Relaxed structures from a DFT study of NMe3 adsorbed on a free monolayer of MoS2

They can include metastable forms and reference structures, such as a clean host or a free molecule. Learned potentials proposed many of the starting structures, and made any amorphous part.

A slab (C3H9Mo16NS32), relaxed in r2SCAN+rVV10 with the first atom held:
61
Lattice="12.6927 0 0 -6.3464 10.9922 0 0 0 24" pbc="T T F"
S 1.587 0.916 5
S 4.762 0.915 5
S 7.934 0.916 5
S 11.107 0.916 5
S -0.001 3.662 5
S 3.175 3.662 4.997
S 6.349 3.662 5
S 9.52 3.663 5.002
S -1.587 6.41 5
S 1.586 6.41 4.993
S 4.762 6.41 4.993
S 7.935 6.41 5
S -3.172 9.158 5
S 0.001 9.159 4.998
S 3.174 9.16 4.994
S 6.348 9.159 4.998
Mo 3.174 7.327 6.548
Mo 0.001 1.831 6.556
Mo 3.174 1.831 6.554
Mo 6.348 1.831 6.556
Mo 9.521 1.831 6.557
Mo -1.585 4.579 6.556
Mo 1.588 4.58 6.551
Mo 4.761 4.58 6.551
Mo 7.934 4.579 6.556
Mo -3.172 7.327 6.556
Mo 0.002 7.326 6.551
Mo 6.346 7.326 6.551
Mo -4.759 10.075 6.554
Mo -1.586 10.075 6.555
Mo 1.589 10.074 6.552
Mo 4.76 10.074 6.552
S 1.588 0.915 8.111
S 4.76 0.915 8.111
S 7.935 0.912 8.111
S 11.107 0.912 8.111
S 0.003 3.665 8.111
S 3.174 3.665 8.108
S 6.345 3.665 8.111
S 9.521 3.663 8.112
S -1.583 6.412 8.111
S 1.593 6.413 8.104
S 4.756 6.414 8.105
S 7.931 6.412 8.111
S -3.172 9.16 8.111
S 0.002 9.158 8.108
S 3.174 9.152 8.106
S 6.346 9.158 8.109
H 2.296 5.384 10.923
H 4.067 5.396 10.931
N 3.169 7.283 10.871
H 1.085 7.448 10.93
H 5.249 7.476 10.947
H 1.96 8.987 10.941
H 4.353 9.004 10.952
C 3.176 5.9 11.311
C 1.967 7.962 11.318
C 4.357 7.979 11.328
H 3.172 5.812 12.413
H 1.891 7.997 12.419
H 4.424 8.014 12.43
